Relaxed point defects in ScPt2In7 (I4/mmm)

Each is one defect in a periodic cell, named by the atoms that it adds and removes. Nearby atoms may have rearranged, and its site needn't be the most stable one. Unless it was free, the lattice is the bulk crystal's, which may come from another functional.

One In vacancy (In34Pt10Sc5), relaxed in r2SCAN:
49
Lattice="-4.5513 -9.1026 0 -9.1026 4.5513 0 11.3783 2.2757 -10.6894" pbc="T T T"
Sc 6.749 2.344 -10.685
In 4.518 4.563 -10.686
In 4.558 -6.943 -8.6
In 6.945 0 -8.611
In 0.005 2.379 -8.613
In 2.171 4.55 -8.598
In 2.318 -4.555 -8.488
In -0.003 -2.317 -8.475
In 4.558 -2.246 -8.489
In -2.265 -0.007 -8.466
In 2.244 -0.002 -8.486
In 4.551 2.269 -8.475
Pt 2.294 -6.839 -7.008
Pt -2.287 -2.296 -6.999
Pt 2.28 -2.282 -6.986
Pt -2.253 2.291 -7.012
Pt 2.257 2.286 -7.006
In -0.002 -6.816 -5.354
In 0.001 2.277 -5.365
In -2.273 4.555 -5.372
In -2.279 -4.554 -5.342
In 2.277 -4.562 -5.336
In -4.548 -2.273 -5.348
In -0.003 -2.279 -5.318
In -2.277 -0.001 -5.325
In 2.259 -0.002 -5.342
In -4.535 2.278 -5.348
Pt -4.54 -4.531 -3.691
Pt -0.018 -4.54 -3.681
Pt -4.533 -0.01 -3.684
Pt -0.023 -0.015 -3.677
Pt -4.556 4.558 -3.703
In -4.562 -6.82 -2.224
In -6.824 -4.51 -2.214
In -9.145 -2.272 -2.201
In -6.827 0.007 -2.214
In -4.52 2.278 -2.203
In -6.834 4.521 -2.2
In -2.283 -4.436 -2.089
In -4.447 -2.274 -2.092
In -0.118 -2.276 -2.078
In -2.28 -0.103 -2.077
In -6.833 -6.858 0
Sc -9.103 -4.551 0
Sc -4.619 -4.629 0
Sc -13.586 -4.474 0
In -6.794 -2.287 -0.004
In -11.373 -2.244 0
Sc -9.025 -0.069 -0.004
